Relaxed surfaces of BN3Hf4 (C2/m)

Miller indices refer to the conventional cell with roughly a = 10.8 Å, b = 3.3 Å, c = 5.6 Å, beta = 100.0°. A slab's termination, or an adsorbate's site, needn't be the most stable one. Unless it was free, the lattice is the bulk crystal's, which may come from another functional.

A (101) slab (5 B, 20 Hf and 15 N atoms), relaxed in r2SCAN:
40
Lattice="3.252 0 0 0 12.9905 0 0 0 24.2523" pbc="T T F"
B 0 3.248 7.41
N 0 12.893 7.529
Hf 1.626 1.556 7.602
Hf 1.626 4.924 7.599
N 0 6.607 7.56
N 0 9.701 7.552
Hf 1.626 11.34 7.646
Hf 1.626 8.144 7.7
N 1.626 1.651 9.758
Hf 0 3.252 9.778
N 1.626 4.87 9.758
N 1.626 8.081 9.774
B 1.626 11.352 9.841
Hf 0 6.473 9.882
Hf 0 9.743 9.937
Hf 0 12.97 9.872
N 0 3.198 12.036
N 0 0 12.126
Hf 1.626 1.61 12.11
Hf 1.626 4.862 12.101
B 0 6.495 12.126
Hf 1.626 11.38 12.142
Hf 1.626 8.128 12.151
N 0 9.792 12.217
Hf 0 3.247 14.316
Hf 0 0.02 14.38
B 1.626 1.638 14.412
Hf 0 6.517 14.371
N 1.626 4.909 14.478
N 1.626 8.12 14.494
Hf 0 9.738 14.474
N 1.626 11.339 14.494
Hf 1.626 1.65 16.606
Hf 1.626 4.846 16.553
N 0 0.097 16.724
N 0 3.289 16.7
N 0 6.384 16.692
Hf 1.626 8.066 16.653
Hf 1.626 11.434 16.65
B 0 9.742 16.843

A (31-1) slab (5 B, 20 Hf and 15 N atoms), relaxed in r2SCAN:
40
Lattice="6.5083 0 0 -3.2367 6.5084 0 0 0 24.2442" pbc="T T F"
B -3.228 6.501 7.38
N 3.239 3.263 7.541
Hf 4.856 1.64 7.594
N 0.027 3.27 7.572
Hf 1.625 4.88 7.64
N -0.007 6.49 7.605
Hf 1.63 1.629 7.66
Hf -1.603 4.882 7.663
N 1.611 4.885 9.747
N 1.617 1.627 9.792
B 4.884 1.626 9.799
N -1.597 4.886 9.781
Hf 3.259 0.028 9.884
Hf 6.498 0.006 9.863
Hf -0.013 3.236 9.89
Hf 3.254 3.252 9.86
N 0.024 0.006 12.117
N 3.221 0.003 12.127
Hf 4.888 1.618 12.132
Hf 1.63 1.65 12.119
N 0.004 3.258 12.122
B 3.258 3.258 12.122
Hf -1.621 4.867 12.126
Hf 1.629 4.899 12.112
Hf 3.255 0.003 14.381
Hf 0.022 3.281 14.355
Hf 3.263 3.265 14.384
B 1.633 4.89 14.445
Hf 3.258 6.488 14.361
N 1.605 1.631 14.463
N 4.906 1.632 14.497
N -1.608 4.89 14.452
N 0.016 0.027 16.64
Hf 1.612 1.635 16.582
Hf 4.891 1.637 16.604
Hf -1.622 4.888 16.584
N -0.019 3.247 16.672
N 3.278 3.254 16.704
Hf 1.661 4.877 16.651
B 3.237 0.015 16.865
